Relaxed structures from a DFT study of the aqueous cleavage of the Si-O bond of Si(CH3)-O at a corner of the cage Si4O6, whose other corners bear H (a cluster model of a low-k organosilicate) by water; 3 further explicit waters

They can include metastable forms and fragments. Learned potentials proposed many of the starting structures.

The reactants' complex (1 C, 14 H, 10 O and 4 Si atoms, singlet), relaxed in B3LYP-D4 in a continuum of water:
29
pbc="F F F"
C 2.113 1.09 -2.17
Si 1.777 0.55 -0.47
O 0.403 1.224 0.208
Si -0.023 0.805 1.753
O 1.319 1.13 2.669
Si 2.763 0.444 2.218
O 2.45 -1.186 2.161
Si 1.205 -1.709 1.202
O -0.125 -0.856 1.73
O 1.519 -1.092 -0.302
O 2.971 0.889 0.639
O -3.755 0.67 0.085
O -1.782 1.197 -1.761
O -2.597 -1.817 0.43
O -1.173 -1.512 -1.934
H 1.268 0.823 -2.823
H 2.255 2.182 -2.202
H 3.024 0.603 -2.552
H -1.237 1.452 2.227
H 3.875 0.797 3.088
H 1.009 -3.151 1.222
H -4.628 0.685 -0.333
H -3.12 0.941 -0.625
H -1.553 0.25 -1.926
H -1.083 1.488 -1.147
H -1.664 -1.714 -1.099
H -3.095 -0.968 0.351
H -1.88 -1.612 1.057
H -0.237 -1.6 -1.695

The products' complex (1 C, 14 H, 10 O and 4 Si atoms, singlet), relaxed in B3LYP-D4 in a continuum of water:
29
pbc="F F F"
C 3.324 1.361 0.505
Si 1.6 0.846 0.16
O 1.556 -0.757 -0.289
Si 1.006 -1.474 -1.655
O 1.107 -0.305 -2.828
Si 0.308 1.116 -2.527
O -1.258 0.673 -2.282
Si -1.882 -0.746 -1.711
O -0.605 -1.774 -1.499
O -2.609 -0.445 -0.29
O 0.94 1.674 -1.121
O 0.644 1.058 1.466
O -2.322 -2.025 1.751
O 0.029 -1.267 2.873
O -1.856 1.81 1.12
H 3.369 2.437 0.735
H 3.723 0.807 1.37
H 3.968 1.159 -0.364
H 1.748 -2.684 -1.985
H 0.431 2.086 -3.608
H -2.811 -1.302 -2.698
H -0.302 1.376 1.332
H 0.287 -0.424 2.435
H -2.228 -2.955 1.495
H -2.515 -1.095 0.484
H -1.46 -1.781 2.183
H -0.055 -1.05 3.814
H -1.924 2.602 0.565
H -2.214 1.077 0.568

An intermediate (1 C, 14 H, 10 O and 4 Si atoms, singlet), relaxed in B3LYP-D4 in a continuum of water:
29
pbc="F F F"
C 1.812 1.736 0.827
Si 0.372 0.576 0.832
O 0.304 -0.835 -0.122
Si -0.7 -2.08 0.269
O -0.197 -2.647 1.738
Si -0.083 -1.501 2.948
O -1.646 -0.937 3.107
Si -2.273 -0.207 1.76
O -2.177 -1.365 0.559
O -1.206 0.952 1.309
O 0.776 -0.275 2.319
O -2.469 0.418 -1.882
O -0.2 1.577 -0.891
O 1.562 1.411 -2.92
O 2.335 -1.063 -2.046
H 1.451 2.77 0.952
H 2.341 1.694 -0.137
H 2.516 1.504 1.636
H -0.764 -3.113 -0.757
H 0.431 -2.062 4.192
H -3.632 0.282 1.953
H -3.249 0.992 -1.939
H -2.713 -0.272 -1.24
H -1.043 1.208 -1.262
H 0.46 1.554 -1.639
H 2.3 2.033 -2.836
H 1.942 0.523 -2.701
H 2.127 -1.785 -2.658
H 1.623 -1.088 -1.371

A reactant or product on its own (1 C, 8 H, 7 O and 4 Si atoms, singlet), relaxed in B3LYP-D4 in a continuum of water:
20
pbc="F F F"
C 0.648 2.095 -2.411
Si 0.197 1.291 -0.83
O -0.201 2.443 0.263
O -1.073 0.234 -1.012
Si -1.196 -1.365 -0.674
O -1.592 -1.543 0.915
Si -0.633 -1.549 2.26
O -1.015 -0.321 3.26
O 0.916 -1.409 1.703
Si 1.486 -1.228 0.169
O 0.349 -1.955 -0.794
O 1.436 0.36 -0.23
H 0.924 1.334 -3.158
H 1.505 2.772 -2.27
H -0.197 2.68 -2.804
H -0.449 2.188 1.165
H -2.142 -2.047 -1.548
H -0.806 -2.782 3.025
H -0.978 0.599 2.952
H 2.82 -1.797 0.017
